Relaxed point defects in LaPtGe3 (I4mm)

Each is one defect in a periodic cell, named by the atoms that it adds and removes. Nearby atoms may have rearranged, and its site needn't be the most stable one. Unless it was free, the lattice is the bulk crystal's, which may come from another functional.

One interstitial H atom (Ge6HLa2Pt2), relaxed in r2SCAN with the lattice free:
11
Lattice="4.6321 -4.6016 0.0762 6.8608 -6.8998 -4.7537 4.6392 4.6088 0.0724" pbc="T T T"
La 11.413 -6.808 -4.565
La 11.514 -2.32 -4.467
Pt 9.19 -4.579 -3.042
Pt 9.216 0.001 -3.013
Ge 8.808 -2.288 -2.196
Ge 4.671 -2.293 -2.125
Ge 6.857 -4.759 -2.029
Ge 6.866 0.16 -2.033
H 5.08 2.314 -0.841
Ge 2.491 -2.308 -0.736
Ge 6.777 -2.259 -0.696
